Relaxed surfaces of CaMg2Ni9 (R-3m)

Miller indices refer to the conventional cell with roughly a = 4.8 Å, c = 23.7 Å. A slab's termination, or an adsorbate's site, needn't be the most stable one. Unless it was free, the lattice is the bulk crystal's, which may come from another functional.

A (0001) slab with Ca2Mg2Ni7 beyond the crystal's formula (Ca3Mg4Ni16, net moment 6.3 μB), relaxed in r2SCAN:
23
Lattice="4.8208 0 0 -2.4104 4.1749 0 0 0 30.5793" pbc="T T F"
Ca 0 0 7.81
Ni -1.184 2.1 9.495
Ni 1.184 2.1 9.495
Ni 0 4.15 9.495
Mg 0 0 10.922
Ni 2.41 1.392 11.371
Mg 0 2.783 11.95
Ni 1.199 0.692 13.324
Ni 3.622 0.692 13.324
Ni 2.41 2.79 13.324
Ni 0 0 15.297
Ni 2.41 1.392 15.283
Ca 0 2.783 15.29
Ni 1.211 0.699 17.255
Ni 3.609 0.699 17.255
Ni 2.41 2.776 17.255
Mg 0 2.783 18.629
Ni 0 0 19.208
Mg 2.41 1.392 19.657
Ni 0 1.416 21.085
Ni -1.184 3.467 21.085
Ni 1.184 3.467 21.085
Ca 2.41 1.392 22.769

A (0001) slab with Ca2Ni beyond the crystal's formula (Ca4Mg4Ni19, net moment 7.2 μB), relaxed in r2SCAN:
27
Lattice="4.8208 0 0 -2.4104 4.1749 0 0 0 31.6673" pbc="T T F"
Ca 0 0 7.115
Ni 2.41 1.392 8.087
Mg 0 2.783 8.745
Ni 1.195 0.69 9.966
Ni 3.626 0.69 9.966
Ni 2.41 2.795 9.966
Ni 0 0 11.935
Ni 2.41 1.392 11.943
Ca 0 2.783 11.982
Ni 1.213 0.7 13.909
Ni 3.608 0.7 13.909
Ni 2.41 2.774 13.909
Mg 0 2.783 15.298
Ni 0 0 15.834
Mg 2.41 1.392 16.369
Ni 0 1.401 17.758
Ni -1.197 3.474 17.758
Ni 1.197 3.474 17.758
Ni 0 0 19.732
Ca 2.41 1.392 19.685
Ni 0 2.783 19.725
Ni 0 1.38 21.701
Ni -1.215 3.485 21.701
Ni 1.215 3.485 21.701
Mg 2.41 1.392 22.922
Ni 0 2.783 23.581
Ca 0 0 24.552

A (0001) slab with Ca3Ni8 beyond the crystal's formula (Ca4Mg2Ni17, net moment 7.1 μB), relaxed in r2SCAN:
23
Lattice="4.8208 0 0 -2.4104 4.1749 0 0 0 29.4913" pbc="T T F"
Ca 0 0 7.317
Ni -1.204 2.088 8.908
Ni 1.204 2.088 8.908
Ni 0 4.173 8.908
Ni 2.41 1.392 10.841
Ni 0 2.783 10.842
Ca 0 0 10.877
Ni -1.196 2.093 12.824
Ni 1.196 2.093 12.824
Ni 0 4.165 12.824
Mg 0 0 14.206
Ni 2.41 1.392 14.746
Mg 0 2.783 15.285
Ni 1.196 0.691 16.667
Ni 3.624 0.691 16.667
Ni 2.41 2.794 16.667
Ni 0 0 18.649
Ni 2.41 1.392 18.65
Ca 0 2.783 18.615
Ni 1.204 0.695 20.583
Ni 3.617 0.695 20.583
Ni 2.41 2.785 20.583
Ca 0 2.783 22.174
